Relaxed surfaces of ScZr4N5 (I4/m)

Miller indices refer to the conventional cell with roughly a = 7.3 Å, c = 4.6 Å. A slab's termination, or an adsorbate's site, needn't be the most stable one. Unless it was free, the lattice is the bulk crystal's, which may come from another functional.

A (001) slab with S added as an adsorbate (N20SSc4Zr16), relaxed in RPBE with the first 20 atoms held:
41
Lattice="7.2737 0 0 0 7.2737 0 0 0 21.9093" pbc="T T F"
N 5.086 0.725 6.233
N 0.725 2.188 6.233
N 3.637 3.637 6.207
N 6.548 5.086 6.233
N 2.188 6.548 6.233
Sc 0 0 6.348
Zr 2.891 1.456 6.377
Zr 5.817 2.891 6.377
Zr 1.456 4.383 6.377
Zr 4.383 5.817 6.377
N 0 0 8.5
N 2.921 1.477 8.473
N 5.797 2.921 8.473
N 1.477 4.353 8.473
N 4.353 5.797 8.473
Zr 5.106 0.727 8.623
Zr 0.727 2.168 8.623
Sc 3.637 3.637 8.593
Zr 6.547 5.106 8.623
Zr 2.168 6.547 8.623
Sc 0.036 0.007 10.849
Zr 2.876 1.469 10.812
Zr 5.844 2.892 10.793
Zr 1.473 4.376 10.814
Zr 4.337 5.821 10.798
N 5.105 0.72 10.919
N 3.647 3.65 10.91
N 6.55 5.097 10.939
N 0.72 2.178 10.994
N 2.172 6.552 10.995
Zr 5.1 0.746 13.031
N 3.023 1.52 12.973
Zr 6.534 5.099 13.045
N 7.169 7.213 12.992
Sc 3.643 3.64 13.08
N 5.847 2.903 13.16
N 1.446 4.37 13.181
N 4.353 5.841 13.159
Zr 0.776 2.136 13.297
Zr 2.161 6.591 13.291
S 1.466 0.73 15.349

A (001) slab with S added as an adsorbate (N20SSc4Zr16), relaxed in RPBE with the first 20 atoms held:
41
Lattice="7.2737 0 0 0 7.2737 0 0 0 21.9093" pbc="T T F"
N 5.086 0.725 6.233
N 0.725 2.188 6.233
N 3.637 3.637 6.207
N 6.548 5.086 6.233
N 2.188 6.548 6.233
Sc 0 0 6.348
Zr 2.891 1.456 6.377
Zr 5.817 2.891 6.377
Zr 1.456 4.383 6.377
Zr 4.383 5.817 6.377
N 0 0 8.5
N 2.921 1.477 8.473
N 5.797 2.921 8.473
N 1.477 4.353 8.473
N 4.353 5.797 8.473
Zr 5.106 0.727 8.623
Zr 0.727 2.168 8.623
Sc 3.637 3.637 8.593
Zr 6.547 5.106 8.623
Zr 2.168 6.547 8.623
Zr 2.87 1.488 10.808
Zr 5.846 2.89 10.807
Zr 1.454 4.344 10.814
Zr 4.365 5.801 10.802
Sc 0.02 0.042 10.853
N 0.72 2.176 10.912
N 3.634 3.639 10.924
N 5.112 0.714 10.957
N 6.555 5.11 10.952
N 2.167 6.562 10.959
Zr 5.103 0.752 13.066
N 2.95 1.441 13.101
N 5.795 2.918 13.1
Sc 3.63 3.632 13.107
N 1.452 4.404 13.097
Zr 6.536 5.084 13.065
Zr 2.178 6.545 13.07
N 7.268 7.236 13.127
N 4.362 5.827 13.151
Zr 0.747 2.188 13.53
S 0.761 2.202 15.827

A (001) slab with S added as an adsorbate (N20SSc4Zr16), relaxed in RPBE with the first 20 atoms held:
41
Lattice="7.2737 0 0 0 7.2737 0 0 0 21.9093" pbc="T T F"
N 5.086 0.725 6.233
N 0.725 2.188 6.233
N 3.637 3.637 6.207
N 6.548 5.086 6.233
N 2.188 6.548 6.233
Sc 0 0 6.348
Zr 2.891 1.456 6.377
Zr 5.817 2.891 6.377
Zr 1.456 4.383 6.377
Zr 4.383 5.817 6.377
N 0 0 8.5
N 2.921 1.477 8.473
N 5.797 2.921 8.473
N 1.477 4.353 8.473
N 4.353 5.797 8.473
Zr 5.106 0.727 8.623
Zr 0.727 2.168 8.623
Sc 3.637 3.637 8.593
Zr 6.547 5.106 8.623
Zr 2.168 6.547 8.623
Sc 7.236 0.019 10.838
Zr 2.933 1.469 10.815
Zr 5.775 2.892 10.811
Zr 1.5 4.351 10.805
Zr 4.374 5.824 10.817
N 0.716 2.163 10.936
N 3.637 3.64 10.94
N 6.566 5.118 10.945
N 2.159 6.547 10.948
N 5.104 0.715 10.976
N 2.818 1.402 12.999
Zr 0.738 2.187 13.043
N 5.908 2.979 12.997
Zr 6.53 5.101 13.051
Zr 2.189 6.527 13.056
N 0.003 0.005 13.187
N 1.456 4.349 13.169
N 4.371 5.823 13.181
Sc 3.68 3.557 13.336
Zr 5.071 0.787 13.374
S 4.481 1.975 15.424
